Relaxed point defects in Ag5LaF8 (I-4m2)

Each is one defect in a periodic cell, named by the atoms that it adds and removes. Nearby atoms may have rearranged, and its site needn't be the most stable one. Unless it was free, the lattice is the bulk crystal's, which may come from another functional.

O in place of one F atom (Ag20F31La4O, charge -1), loosely relaxed in r2SCAN:
56
Lattice="0 -7.5719 7.46 7.5719 0 7.46 -7.5719 0 7.46" pbc="T T T"
Ag -1.697 0.001 2.333
Ag 1.996 -0.053 2.363
F 0.108 -1.587 2.766
F 1.705 -0.032 4.625
Ag -0.001 -1.769 5.09
La 3.906 -0.001 5.641
Ag 1.866 -3.749 6.11
Ag -1.95 -3.856 6.228
F 3.711 -2.233 6.504
F -0.059 -2.508 7.247
F -0.364 -5.267 7.437
O -4.964 -0.053 7.746
F 2.157 -3.834 8.466
Ag -3.873 -1.845 8.569
F -2.397 -3.58 8.807
Ag 3.725 -1.986 8.809
La -0.054 -3.78 9.346
Ag -2.056 -0.04 9.832
F -0.125 -1.476 9.959
F 0.144 -5.999 10.188
F 3.684 -1.271 10.941
F -3.907 -6.098 11.041
Ag 3.803 -3.806 11.117
F 4.143 -6.124 11.207
Ag -3.755 -3.772 11.22
F -3.44 -1.534 11.246
F -6.217 -4 11.328
F 1.497 -3.534 11.255
F 6.154 -3.682 11.364
F -1.248 -3.881 11.455
F -1.569 -7.563 12.086
Ag 0.067 -5.837 12.523
Ag 0.016 -1.918 12.474
La -3.787 -7.559 13.05
F 3.788 -2.364 13.472
F -3.8 -5.222 13.599
Ag 1.874 -3.798 13.603
Ag -1.976 -3.697 13.688
F 3.725 -5.321 13.918
F -0.013 -5.015 14.656
F -2.089 -7.554 14.813
Ag 0.103 -7.557 14.923
Ag -7.277 -7.544 14.928
F -0.314 -2.276 14.904
F 2.306 -7.55 14.987
F 5.14 -7.563 15.169
F 2.176 -3.802 16.017
Ag -3.894 -5.795 16.081
F -2.39 -4.026 16.167
Ag 3.758 -5.651 16.259
La -0.071 -3.793 16.801
Ag 1.799 -7.55 17.408
F -0.124 -6.102 17.374
F 1.489 -7.57 19.847
Ag -0.027 -5.656 19.91
F -1.352 -7.57 20.055

O in place of one F atom (Ag20F31La4O, charge +1, atomic moments summing to 1.9 μB), relaxed in r2SCAN:
56
Lattice="0 -7.5719 7.46 7.5719 0 7.46 -7.5719 0 7.46" pbc="T T T"
F 0.08 -1.516 2.563
F -1.615 -0.049 4.617
F 1.638 -0.002 4.802
Ag -0.01 -1.804 4.975
Ag 2.046 -3.781 6.095
Ag -2.029 -3.828 6.197
F 3.87 -2.228 6.397
F -0.113 -2.763 7.074
F -2.212 -0.276 7.426
F 0.063 -5.56 7.465
Ag -7.295 -0.201 7.529
Ag 0.132 -0.176 7.456
F 5.528 -0.043 7.553
F 2.463 -0.045 7.654
O -5.203 -0.304 8.048
F 2.229 -3.79 8.465
Ag -3.864 -1.95 8.456
F -2.384 -3.674 8.755
Ag 3.805 -1.965 8.771
La -0.006 -3.884 9.274
F -0.077 -1.523 9.665
Ag -1.85 -7.555 9.796
Ag -2.019 -0.091 9.822
Ag 1.965 -7.537 10.068
F 0.092 -6.059 10.272
F 3.505 -1.053 10.871
F 3.824 -6.136 11.07
F -3.7 -1.396 11.085
F -3.839 -5.892 11.21
Ag -3.782 -3.637 11.187
F 1.522 -3.58 11.2
Ag 3.771 -3.626 11.15
F 6.012 -3.639 11.263
F -6.348 -3.874 11.408
F -1.243 -3.74 11.403
Ag 0.047 -1.831 12.238
Ag -0.065 -5.826 12.58
La -3.785 -7.524 13.037
La 3.922 -7.558 13.125
F 3.63 -2.295 13.492
Ag 1.819 -3.896 13.589
Ag -1.94 -3.836 13.573
F 3.785 -5.325 13.95
F -3.785 -5.402 14.061
F 0.063 -2.396 14.705
F 0.074 -5.245 14.758
F -2.26 -3.834 15.917
F 2.247 -3.821 16.127
Ag 3.679 -5.745 16.327
Ag -3.802 -5.624 16.319
La -0.039 -3.801 16.774
Ag 1.659 -7.434 17.545
F -0.196 -6.074 17.472
F -1.446 -7.529 19.726
Ag -0.097 -5.588 19.982
F 1.443 -7.504 20.125

O in place of one F atom (Ag20F31La4O, atomic moments summing to 1 μB), loosely relaxed in r2SCAN:
56
Lattice="0 -7.5719 7.46 7.5719 0 7.46 -7.5719 0 7.46" pbc="T T T"
Ag -1.635 -0.004 2.29
Ag 1.973 -0.075 2.475
F 0.148 -1.603 2.794
F -1.525 -0.008 4.583
F 1.66 -0.047 4.745
Ag -0.016 -1.815 5.103
Ag 1.873 -3.778 6.091
F -3.774 -2.31 6.084
Ag -1.92 -3.872 6.218
F 3.702 -2.253 6.464
F -0.032 -2.543 7.258
F -0.342 -5.318 7.454
O -4.816 -0.023 7.919
F 2.187 -3.976 8.459
Ag -3.819 -1.836 8.512
F -2.401 -3.561 8.81
Ag 3.682 -2.029 8.784
La -0.037 -3.794 9.358
Ag -2.021 -0.049 9.836
F -0.141 -1.474 9.957
F 0.192 -6.004 10.208
F 3.656 -1.235 10.899
F -3.881 -6.05 11.045
F 4.042 -6.179 11.101
Ag 3.804 -3.805 11.128
Ag -3.753 -3.746 11.234
F 1.524 -3.484 11.23
F -3.503 -1.503 11.186
F -6.225 -4.07 11.305
F 6.124 -3.69 11.335
F -1.24 -3.877 11.465
Ag 0.057 -5.82 12.535
Ag -0.012 -1.918 12.468
F 1.511 -0.028 12.564
La -3.711 -7.558 12.964
La 3.893 -7.565 13.111
Ag 1.876 -3.785 13.562
F -3.807 -5.285 13.699
Ag -1.979 -3.69 13.685
F 3.739 -5.29 13.865
F -0.001 -4.97 14.647
F -2.075 -7.568 14.791
Ag 0.12 -7.555 14.901
F -0.307 -2.214 14.92
Ag -7.222 -7.549 14.969
F 2.311 -7.525 15.034
F 5.06 -7.566 15.203
Ag -3.82 -5.819 16.012
F 2.198 -3.65 15.989
Ag 3.689 -5.622 16.235
F -2.398 -4.072 16.158
La -0.065 -3.786 16.778
F -0.139 -6.117 17.333
Ag 1.764 -7.542 17.482
Ag -0.011 -5.671 19.896
F -1.364 -7.544 20.037

O in place of one F atom (Ag20F31La4O, charge +3), loosely relaxed in r2SCAN:
56
Lattice="0 -7.5719 7.46 7.5719 0 7.46 -7.5719 0 7.46" pbc="T T T"
Ag -1.936 -0.115 2.335
F 0.249 -1.392 2.547
F -1.53 -0.116 4.742
F 1.594 -0.227 4.916
Ag -0.032 -1.976 5.021
La -3.789 -0.098 5.447
La 4.005 -0.044 5.645
Ag -1.908 -3.742 6.061
Ag 1.925 -3.651 6.205
F 3.817 -2.256 6.515
F -3.761 -2.144 6.579
F 0.216 -5.056 7.204
F 0.267 -2.151 7.474
Ag 0.275 -7.369 7.692
F -2.146 -3.772 8.364
F 2.387 -3.984 8.833
Ag 3.695 -1.944 8.831
Ag -3.747 -1.994 8.884
La -0.004 -3.787 9.351
Ag -1.739 -0.139 9.771
Ag 1.704 -0.02 9.923
F -0.166 -6.094 9.957
Ag 1.887 -7.536 10.309
F 0.103 -1.615 10.324
F -3.937 -6.566 10.753
F 3.444 -6.196 10.93
Ag -3.911 -3.95 11.096
F 3.586 -1.744 11.127
F -3.696 -1.427 11.079
Ag 3.729 -3.999 11.217
F -1.622 -3.881 11.212
F -6.196 -3.802 11.246
F 6.054 -3.522 11.213
F 1.297 -4.065 11.444
Ag -0.161 -5.763 12.386
Ag -0.06 -1.893 12.594
F 1.442 0 12.988
F -3.891 -5.313 13.34
Ag -1.942 -3.791 13.517
F 3.855 -5.3 13.567
Ag 1.962 -3.704 13.617
F 0.053 -5.276 14.709
F -0.109 -2.163 14.831
Ag 0.161 -7.505 14.911
F 5.691 -7.457 14.897
F -2.608 -7.223 15.098
F 2.764 -7.46 15.205
Ag -3.901 -5.657 15.802
O -5.397 -7.037 15.851
F -2.376 -4.13 15.862
F 2.192 -3.727 15.949
Ag 3.873 -5.502 16.062
La -0.053 -3.751 16.693
F -0.069 -5.984 17.5
F -1.472 -7.497 19.562
Ag 0.011 -5.639 19.853

O in place of one F atom (Ag20F31La4O, charge +2, atomic moments summing to 1 μB), loosely relaxed in r2SCAN:
56
Lattice="0 -7.5719 7.46 7.5719 0 7.46 -7.5719 0 7.46" pbc="T T T"
Ag -1.969 -0.089 2.346
F 0.145 -1.422 2.532
F -1.556 -0.095 4.754
Ag -0.025 -1.934 5.025
F 1.589 -0.135 4.957
La -3.806 -0.067 5.476
La 3.985 -0.037 5.652
Ag -1.951 -3.699 6.048
Ag 1.921 -3.645 6.186
F 3.85 -2.262 6.519
F -3.804 -2.124 6.583
F 0.197 -5.08 7.211
F 0.269 -2.155 7.456
Ag 0.314 -7.4 7.678
F -2.173 -3.709 8.349
F 2.345 -3.983 8.798
Ag 3.716 -1.982 8.854
Ag -3.809 -1.941 8.888
La -0.022 -3.8 9.325
Ag -1.818 -0.074 9.793
F -0.109 -6.119 9.879
Ag 1.701 -0.066 9.927
Ag 1.885 -7.568 10.265
F 0.026 -1.606 10.264
F -3.967 -6.539 10.787
F 3.603 -6.267 10.938
Ag -3.896 -3.944 11.112
F -3.724 -1.465 11.116
F -1.614 -3.958 11.194
Ag 3.723 -4.002 11.223
F -6.178 -3.78 11.244
F 3.616 -1.693 11.153
F 6.124 -3.566 11.254
F 1.228 -4.016 11.427
Ag -0.125 -5.783 12.385
Ag -0.07 -1.897 12.559
F -3.875 -5.283 13.373
Ag -1.906 -3.807 13.543
F 3.846 -5.307 13.64
Ag 1.957 -3.717 13.589
F 0.024 -5.241 14.726
F -0.085 -2.21 14.808
Ag 0.136 -7.49 14.925
F 5.715 -7.47 14.906
F -2.493 -7.198 15.032
F 2.773 -7.49 15.235
O -5.276 -7.184 15.724
Ag -3.873 -5.671 15.833
F 2.197 -3.736 15.936
F -2.38 -4.089 15.952
Ag 3.882 -5.493 16.111
La -0.044 -3.751 16.714
F -0.048 -5.998 17.495
F -1.481 -7.509 19.585
Ag -0.034 -5.614 19.86
F 1.425 -7.556 20.361

Sn in place of one La atom (Ag20F32La3Sn, charge +1), relaxed in r2SCAN:
56
Lattice="0 -7.5719 7.46 7.5719 0 7.46 -7.5719 0 7.46" pbc="T T T"
F -0.001 -1.487 2.54
Ag 0 -1.808 4.994
La -3.785 -0.007 5.595
La 3.785 -0.004 5.594
Ag -1.767 -3.788 6.229
Ag 1.763 -3.789 6.227
F -3.72 -2.277 6.381
F 3.721 -2.279 6.372
Ag -0.002 -0.046 7.397
F 0.003 -5.066 7.55
F 0.004 -2.508 7.549
F -5.232 -0.007 7.597
F 2.338 -0.002 7.594
F 5.234 -0.013 7.593
F -1.959 -3.787 8.693
F 1.964 -3.787 8.699
Ag -3.726 -1.94 8.759
Ag 3.727 -1.939 8.762
Sn 0.002 -3.787 9.324
Ag -1.848 -7.517 9.885
Ag 1.845 -7.51 9.892
Ag -1.849 -0.064 9.893
Ag 1.85 -0.065 9.886
F -0.003 -5.747 9.96
F -0.002 -1.828 9.961
F -3.793 -1.439 11.048
F -3.789 -6.135 11.053
F 3.794 -6.123 11.057
F -1.281 -3.787 11.101
F 1.274 -3.787 11.105
F 3.791 -1.457 11.06
Ag -3.736 -3.786 11.255
Ag 3.745 -3.79 11.262
F -6.18 -3.787 11.392
F 6.204 -3.799 11.403
F -1.513 -7.508 12.272
F 1.511 -7.506 12.275
F -1.511 -0.07 12.276
F 1.512 -0.068 12.271
Ag -0.002 -5.556 12.426
Ag -0.001 -2.021 12.428
Ag -1.98 -3.789 13.666
Ag 1.98 -3.789 13.654
F -3.853 -5.299 13.831
F 3.851 -5.303 13.845
F -0.009 -5.165 14.716
F 0.004 -2.409 14.718
F -2.34 -7.562 15.057
F -2.303 -3.787 16.124
F 2.301 -3.79 16.109
Ag -3.848 -5.636 16.218
Ag 3.846 -5.636 16.227
La -0.001 -3.786 16.791
F 0.002 -6.092 17.451
Ag 0 -5.77 19.911
Ag 0.001 -7.527 22.316

Sn in place of one La atom (Ag20F32La3Sn, charge -1), loosely relaxed in r2SCAN:
56
Lattice="0 -7.5719 7.46 7.5719 0 7.46 -7.5719 0 7.46" pbc="T T T"
F 0.001 -1.503 2.643
Ag -0.009 -1.839 5.077
La -3.785 -0.002 5.59
La 3.782 -0.002 5.625
Ag -1.781 -3.786 6.183
Ag 1.76 -3.794 6.189
F -3.69 -2.284 6.34
F 3.717 -2.285 6.378
Ag 0.014 -0.064 7.424
F -0.042 -5.084 7.587
F 0.06 -2.489 7.586
F -5.153 -0.108 7.611
F 5.236 -0.03 7.586
F 1.996 -3.839 8.69
F -1.998 -3.734 8.661
Ag 3.715 -1.971 8.78
Ag -3.724 -1.939 8.768
Sn -0.012 -3.789 9.336
Ag -1.838 -7.526 9.859
Ag 1.832 -7.487 9.934
Ag -1.876 -0.054 9.879
Ag 1.799 -0.085 9.916
F 0.027 -5.786 10.003
F -0.073 -1.793 10.002
F -3.844 -6.169 11.051
F 3.853 -6.159 11.092
F -1.32 -3.839 11.083
F 1.27 -3.74 11.096
F -3.941 -1.394 11.083
F 3.764 -1.426 11.062
F -6.136 -3.776 11.301
Ag -3.737 -3.771 11.25
Ag 3.714 -3.802 11.262
F 6.128 -3.805 11.298
F -1.522 -7.519 12.238
F -1.524 -0.099 12.285
F 1.489 -0.069 12.33
F 1.484 -7.467 12.382
Ag -0.026 -5.561 12.489
Ag -0.031 -2.011 12.489
Ag -1.959 -3.792 13.598
Ag 1.937 -3.782 13.594
F -3.894 -5.288 13.789
F 3.841 -5.295 13.855
F -0.002 -5.229 14.831
F 0.025 -2.352 14.832
Ag -7.521 -7.514 14.879
F -2.351 -7.45 15.016
F 2.407 -7.565 15.105
F -2.289 -3.791 16.024
F 2.287 -3.787 16.028
Ag -3.855 -5.645 16.218
Ag 3.855 -5.607 16.246
La 0 -3.791 16.795
F -0.009 -6.078 17.564
Ag -0.022 -5.74 19.998

Sn in place of one La atom (Ag20F32La3Sn, atomic moments summing to 0.6 μB), loosely relaxed in r2SCAN:
56
Lattice="0 -7.5719 7.46 7.5719 0 7.46 -7.5719 0 7.46" pbc="T T T"
F -0.013 -1.489 2.573
Ag -0.009 -1.827 5.025
La -3.797 -0.007 5.584
La 3.776 -0.003 5.604
Ag -1.774 -3.791 6.207
Ag 1.759 -3.791 6.205
F -3.715 -2.283 6.357
F 3.72 -2.286 6.358
Ag -0.014 -0.05 7.38
F -0.003 -5.072 7.561
F 0.005 -2.504 7.56
F -5.22 -0.04 7.587
F 2.343 -0.004 7.595
F 5.21 -0.012 7.594
F -1.973 -3.784 8.671
F 1.974 -3.793 8.684
Ag -3.724 -1.949 8.757
Ag 3.718 -1.941 8.761
Sn 0.002 -3.788 9.32
Ag -1.852 -7.511 9.886
Ag 1.839 -7.509 9.894
Ag -1.859 -0.074 9.896
Ag 1.839 -0.066 9.887
F 0.001 -5.762 9.967
F -0.016 -1.815 9.966
F -3.803 -6.145 11.055
F 3.818 -6.14 11.068
F -1.292 -3.794 11.075
F 1.274 -3.781 11.088
F -3.839 -1.42 11.058
F 3.791 -1.444 11.06
F -6.175 -3.774 11.345
Ag -3.743 -3.782 11.275
Ag 3.735 -3.793 11.279
F 6.183 -3.809 11.353
F -1.516 -7.507 12.283
F 1.495 -7.495 12.298
F -1.516 -0.082 12.297
F 1.498 -0.069 12.281
Ag -0.007 -5.553 12.44
Ag -0.014 -2.024 12.441
Ag -1.966 -3.793 13.635
Ag 1.95 -3.786 13.627
F -3.869 -5.294 13.809
F 3.839 -5.297 13.835
F -0.038 -5.184 14.757
F 0.001 -2.391 14.759
F -2.369 -7.534 15.048
F -2.311 -3.788 16.096
F 2.292 -3.793 16.071
Ag -3.864 -5.641 16.216
Ag 3.842 -5.628 16.228
La 0.004 -3.787 16.779
F -0.007 -6.091 17.482
Ag -0.008 -5.753 19.938
Ag -0.004 -7.526 22.294

As in place of one F atom (Ag20AsF31La4), loosely relaxed in r2SCAN:
56
Lattice="0 -7.5719 7.46 7.5719 0 7.46 -7.5719 0 7.46" pbc="T T T"
F 0.376 -1.263 2.032
F -0.848 -2.565 4.214
Ag 0.479 -0.714 4.448
La 4.457 -0.363 5.522
La -3.645 -0.274 5.481
Ag 1.484 -3.195 5.841
F 3.778 -2.481 6.252
F -3.868 -2.472 6.54
F -0.796 -2.827 7.017
F 2.526 -0.161 7.077
Ag 0.338 -0.805 7.228
F 5.412 -0.522 7.714
F -4.77 -0.063 7.732
F 0.07 -5.529 7.851
F 1.763 -3.286 8.109
Ag 3.218 -5.15 8.297
Ag -3.988 -2.324 8.882
Ag 3.407 -1.661 8.9
F -2.632 -4.399 9.011
La -0.473 -3.547 9.228
F 5.012 -3.768 9.259
F -0.648 -1.165 9.371
Ag -1.86 -7.303 9.71
Ag 2.45 -7.329 9.907
Ag 1.199 -0.103 10.294
F 0.208 -5.448 10.598
F 1.29 -2.671 10.624
F -4.338 -6.598 10.883
Ag 3.296 -4.107 10.937
F -3.601 -1.385 10.913
F -5.825 -3.218 11.101
F 3.99 -1.85 11.137
F 4.782 -6.22 11.283
Ag -3.722 -4.19 11.258
F -1.496 -3.461 11.442
As 1.543 -5.941 11.749
F -1.71 -6.94 11.853
F -0.927 -0.499 12.641
Ag 0.401 -2.535 12.704
F 1.63 -0.321 12.701
Ag 5.424 -3.983 12.919
Ag -7.421 -5.73 13.151
F -4.041 -5.48 13.451
Ag 2.332 -4.283 13.572
Ag 0.063 -5.86 13.695
Ag -2.187 -4.177 13.833
F 4.275 -5.705 13.895
F -1.949 -7.522 14.57
F -0.506 -3.007 14.772
Ag 0.378 -0.5 14.767
F -0.426 -5.673 15.802
F 1.957 -4.025 15.873
Ag 3.254 -6.098 16.1
Ag -2.282 -6.93 16.721
La -0.121 -3.651 17.082
F 0.143 -5.579 18.464

As in place of one F atom (Ag20AsF31La4, charge -2), loosely relaxed in r2SCAN:
56
Lattice="0 -7.5719 7.46 7.5719 0 7.46 -7.5719 0 7.46" pbc="T T T"
Ag -1.385 -0.128 2.622
Ag -0.108 -2.348 4.162
As 1.813 -1.128 5.062
Ag -1.695 -3.282 6.249
F -3.657 -2.073 6.223
Ag 2.091 -3.271 6.386
Ag -0.22 -0.689 6.702
F 4.481 -1.736 6.931
Ag 0.37 -6.882 7.286
F -0.085 -4.448 7.337
F -5.206 -0.395 7.818
F -1.165 -1.963 8.372
Ag -3.846 -2.394 8.593
F 1.996 -3.112 8.678
Ag 4.078 -1.902 9.108
Ag 3.182 -5.511 9.188
F 7.177 -2.037 9.184
F 0.596 -6.109 9.511
F -2.537 -4.014 9.522
La -0.132 -3.761 9.637
Ag 1.479 -0.147 9.556
Ag -2.458 -0.262 9.745
Ag -5.642 -0.673 10.012
F 0.4 -1.778 10.679
F 6.212 -4.008 10.851
F 1.791 -4.295 11.122
Ag -4.904 -3.198 11.116
F 3.571 -1.124 11.122
F 3.823 -6.293 11.285
Ag 4.029 -3.627 11.42
F -0.871 -4.714 11.64
F -3.763 -5.384 11.821
F -2.34 -1.237 11.844
Ag 0.598 -6.469 12.036
Ag -6.935 -5.019 12.194
F -1.766 -7.558 12.275
F 6.529 -6.446 12.857
Ag -2.675 -3.553 12.865
Ag -0.009 -1.337 12.9
La -3.902 -7.332 13.216
Ag 1.782 -3.693 13.227
La 4.417 -7.143 13.449
F 4.071 -4.827 13.681
F -0.647 -3.154 13.992
F -4.941 -5.432 14.349
F 0.366 -5.863 14.35
F -2.381 -7.12 14.984
F 2.859 -7.16 15.272
F 1.747 -3.356 15.382
F 5.639 -6.817 15.495
F -2.675 -4.133 15.836
La -0.345 -4.401 16.021
F -0.546 -6.513 17.08
Ag 3.836 -6.042 17.06
F 1.627 -4.976 17.459
F 1.489 -7.259 19.758

K in place of one La atom (Ag20F32KLa3, charge -2), loosely relaxed in r2SCAN:
56
Lattice="0 -7.5719 7.46 7.5719 0 7.46 -7.5719 0 7.46" pbc="T T T"
Ag 0.007 -0.044 0.095
F -0.01 -1.545 2.633
Ag -0.002 -1.783 4.955
La -3.788 -0.002 5.59
Ag -1.722 -3.786 6.198
Ag 1.72 -3.791 6.226
F -3.651 -2.266 6.25
F 3.645 -2.274 6.212
F 0.014 -5.379 7.175
F 0.009 -2.196 7.179
F 5.139 -0.213 7.636
F -5.12 -0.207 7.66
F -2.402 -3.796 8.459
F 2.427 -3.78 8.506
Ag -3.686 -1.946 8.717
Ag 3.701 -1.914 8.692
K 0.001 -3.787 9.327
Ag -1.873 -7.489 9.95
Ag 1.851 -7.471 9.948
Ag -1.86 -0.088 9.937
Ag 1.86 -0.108 9.955
F -0.015 -6.205 10.165
F -0.004 -1.372 10.175
F -4.002 -6.24 10.996
F 3.987 -6.224 11.003
F 3.988 -1.355 11.008
F -3.998 -1.337 10.991
Ag -3.836 -3.792 11.106
Ag 3.823 -3.787 11.09
F -6.137 -3.775 11.297
F 6.14 -3.805 11.295
F -1.602 -3.788 11.471
F 1.582 -3.794 11.481
F -1.521 -7.437 12.42
F 1.516 -7.436 12.421
Ag -0.004 -5.513 12.439
Ag -0.009 -2.065 12.444
F -1.524 -0.136 12.4
F 1.515 -0.145 12.436
La 3.781 -7.569 13.052
F -3.922 -5.303 13.693
F 3.919 -5.306 13.693
Ag -2.001 -3.785 13.698
Ag 2.006 -3.79 13.699
F -0.013 -5.219 14.819
F 0.016 -2.356 14.821
Ag 0.011 -7.53 15.015
F -2.435 -7.368 15.105
F 2.453 -7.369 15.116
F -2.239 -3.777 16.021
F 2.245 -3.799 16.023
Ag -3.87 -5.648 16.163
Ag 3.889 -5.646 16.168
La 0.002 -3.789 16.794
F 0.009 -6.031 17.55
Ag 0.005 -5.794 19.873

K in place of one La atom (Ag20F32KLa3), loosely relaxed in r2SCAN:
56
Lattice="0 -7.5719 7.46 7.5719 0 7.46 -7.5719 0 7.46" pbc="T T T"
F 0.02 -1.534 2.546
F 1.715 -0.056 4.56
Ag 0.171 -1.809 4.87
F -1.487 -0.017 4.915
La -3.749 -0.046 5.545
La 3.8 -0.033 5.634
Ag 1.977 -3.871 5.967
F -3.682 -2.377 5.976
F 3.778 -2.279 6.332
Ag -2.069 -3.984 6.634
F -0.442 -2.616 6.86
F -0.547 -5.63 7.301
Ag -0.163 -0.218 7.395
F -5.255 -0.311 7.502
F -2.407 -0.208 7.604
F 4.729 -0.093 7.902
F 2.251 -3.912 8.169
Ag -3.89 -1.822 8.724
Ag 3.473 -2.118 8.771
F -2.575 -3.672 9.02
K -0.003 -3.768 9.351
Ag 1.785 -7.485 9.696
F -0.024 -1.204 9.704
Ag -1.72 -7.303 9.896
F 0.085 -6.082 10.407
F 3.904 -1.035 10.76
F 4.079 -6.162 11.076
F -3.472 -1.452 11.118
F -3.69 -5.914 11.228
F -6.027 -3.755 11.236
Ag 4.047 -3.658 11.2
Ag -3.474 -3.692 11.315
F 1.908 -3.386 11.349
F 6.245 -3.741 11.41
F -1.002 -3.457 11.902
Ag 0.249 -1.724 12.064
Ag 0.124 -5.781 12.623
F -1.418 -0.041 12.679
Ag 1.795 -3.723 13.585
F 3.767 -5.289 13.767
Ag -2.004 -3.937 13.84
F -3.767 -5.494 14.008
F -0.101 -2.388 14.731
F 2.05 -7.565 14.822
F -0.053 -5.265 14.817
Ag -0.197 -0.196 14.901
F 2.215 -3.761 15.868
F -2.268 -3.85 16.183
Ag -3.904 -5.638 16.34
Ag 3.731 -5.613 16.268
La 0.028 -3.795 16.773
Ag 1.922 -7.488 17.245
Ag -1.868 -7.485 17.487
F 0.057 -5.994 17.619
F 1.534 -7.525 19.728
Ag -0.029 -5.588 19.954

K in place of one La atom (Ag20F32KLa3, charge -1, atomic moments summing to 1 μB), loosely relaxed in r2SCAN:
56
Lattice="0 -7.5719 7.46 7.5719 0 7.46 -7.5719 0 7.46" pbc="T T T"
F -0.016 -1.552 2.605
Ag 0.004 -1.766 4.925
La -3.785 -0.011 5.617
La 3.766 0 5.576
Ag -1.702 -3.793 6.22
F -3.635 -2.277 6.241
F 3.588 -2.28 6.188
Ag 1.7 -3.8 6.284
F 0.085 -5.413 7.161
F -0.034 -2.164 7.166
Ag -7.566 -0.063 7.519
F 5.149 -0.236 7.634
F -5.124 -0.209 7.67
F -2.401 -3.825 8.422
F 2.443 -3.769 8.542
Ag -3.677 -1.957 8.707
Ag 3.697 -1.905 8.651
K -0.006 -3.784 9.329
Ag -1.881 -0.08 9.948
Ag -1.885 -7.511 9.958
Ag 1.834 -7.461 9.953
Ag 1.864 -0.112 9.983
F -0.058 -6.205 10.177
F 0.009 -1.361 10.178
F -4.025 -6.238 10.992
F 3.96 -6.173 11.014
F 3.995 -1.387 11.01
F -3.999 -1.334 10.976
Ag -3.873 -3.791 11.144
Ag 3.819 -3.776 11.119
F -6.152 -3.788 11.336
F 6.126 -3.807 11.335
F 1.593 -3.853 11.507
F -1.652 -3.722 11.478
F -1.521 -7.405 12.409
F 1.498 -7.418 12.426
Ag -0.023 -5.491 12.396
Ag -0.024 -2.086 12.406
F -1.533 -0.146 12.4
F 1.507 -0.188 12.455
F -3.939 -5.31 13.685
F 3.954 -5.311 13.705
Ag -2.036 -3.782 13.725
Ag 2.029 -3.789 13.733
F -0.015 -5.22 14.765
F 0.01 -2.356 14.775
Ag 0.021 -7.51 14.975
F -2.388 -7.389 15.095
F 2.427 -7.356 15.116
F -2.245 -3.782 16.047
Ag -3.863 -5.673 16.143
F 2.238 -3.803 16.057
Ag 3.878 -5.652 16.158
La -0.002 -3.789 16.782
F -0.003 -6.037 17.509
Ag 0.006 -5.826 19.838

K in place of one La atom (Ag20F32KLa3, charge +1, atomic moments summing to 3 μB), loosely relaxed in r2SCAN:
56
Lattice="0 -7.5719 7.46 7.5719 0 7.46 -7.5719 0 7.46" pbc="T T T"
F 0.011 -1.515 2.507
Ag -0.186 -1.781 4.855
F 1.484 -0.027 4.92
La -3.803 -0.074 5.554
La 3.719 -0.015 5.64
Ag -1.932 -3.823 5.991
F 3.596 -2.423 6.035
F -3.825 -2.308 6.268
Ag 2.037 -3.988 6.551
F 0.493 -2.573 6.871
F 0.637 -5.584 7.256
Ag 0.078 -0.226 7.348
F -2.145 -0.028 7.403
Ag -7.394 -0.181 7.461
F 2.317 -0.216 7.64
F 5.107 -0.408 7.702
F -4.836 -0.087 7.81
F -2.179 -3.749 8.164
Ag 3.802 -1.984 8.633
Ag -3.559 -2.021 8.714
Ag -3.517 -5.418 8.952
F 2.607 -3.773 9.003
K 0.04 -3.752 9.33
Ag -1.633 -7.328 9.688
F 0.03 -1.184 9.665
Ag 1.768 -7.342 9.937
F 0.021 -5.977 10.478
F -3.869 -1.052 10.842
F -4.18 -6.259 10.936
F 3.529 -1.481 11.018
F 3.77 -5.932 11.245
Ag -3.975 -3.614 11.189
F 6.034 -3.755 11.263
Ag 3.552 -3.715 11.31
F -6.221 -3.788 11.412
F -1.809 -3.159 11.39
F 1.202 -3.316 11.799
F -1.689 -7.533 12.033
Ag -0.201 -1.76 12.111
F -1.516 -0.07 12.458
F 1.363 -0.18 12.615
Ag -0.056 -5.729 12.653
F -3.848 -5.307 13.647
Ag -1.855 -3.778 13.636
Ag 2.007 -3.988 13.814
F 3.852 -5.466 14.065
F 0.014 -2.43 14.708
F 0.028 -5.313 14.839
F -2.262 -3.912 15.949
Ag -3.733 -5.738 16.214
F 2.276 -3.789 16.161
La -0.014 -3.805 16.786
Ag -1.943 -7.532 17.356
Ag 1.804 -7.547 17.485
F -0.12 -6.055 17.614
Ag -0.004 -5.647 19.933

K in place of one La atom (Ag20F32KLa3, charge +2), loosely relaxed in r2SCAN:
56
Lattice="0 -7.5719 7.46 7.5719 0 7.46 -7.5719 0 7.46" pbc="T T T"
Ag -1.91 -0.025 2.322
Ag 1.782 -0.109 2.692
F -0.089 -1.537 2.792
Ag 0.004 -1.894 5.066
La -3.828 -0.003 5.631
Ag -1.903 -3.742 5.976
F 3.726 -2.246 6.322
Ag 1.979 -3.538 6.523
F -3.725 -2.113 6.672
F 0.432 -5.004 6.819
F 0.385 -1.886 7.277
Ag 0.181 -7.282 7.402
F -2.179 -3.886 8.119
F 2.596 -3.841 8.868
Ag 3.82 -1.87 8.873
Ag -3.482 -2.214 9.005
K 0.041 -3.827 9.325
Ag -1.572 -0.305 9.644
F 0.066 -6.384 9.791
Ag 1.764 -0.22 10.011
F 0.098 -1.609 10.526
F -3.883 -6.623 10.776
F 3.371 -6.154 10.913
F -4.173 -1.408 10.986
Ag -4.074 -4.015 11.192
Ag 3.498 -3.969 11.25
F 5.904 -3.871 11.214
F 3.638 -1.765 11.32
F -1.903 -4.171 11.37
F -6.29 -3.837 11.433
F 1.223 -4.216 11.833
F -1.67 -0.06 11.979
Ag -0.243 -5.764 12.13
F -1.536 -7.505 12.335
F 1.468 -0.019 12.521
F 1.422 -7.449 12.726
Ag -0.044 -1.885 12.673
La 3.792 -7.523 13.024
F -3.917 -5.205 13.384
F 3.801 -5.25 13.588
Ag -1.892 -3.791 13.58
Ag 2.031 -3.604 13.858
F 0.049 -5.074 14.679
F 5.551 -7.41 14.797
Ag 0.228 -7.288 14.914
F 0.079 -2.123 14.891
F -2.381 -7.179 15.13
F -5.206 -7.159 15.196
F 2.838 -7.474 15.335
F -2.25 -3.698 15.854
Ag -3.685 -5.564 15.959
Ag 4.008 -5.55 16.094
F 2.259 -3.809 16.194
La -0.042 -3.742 16.784
F 0.027 -6.048 17.376
Ag -0.178 -5.818 19.716
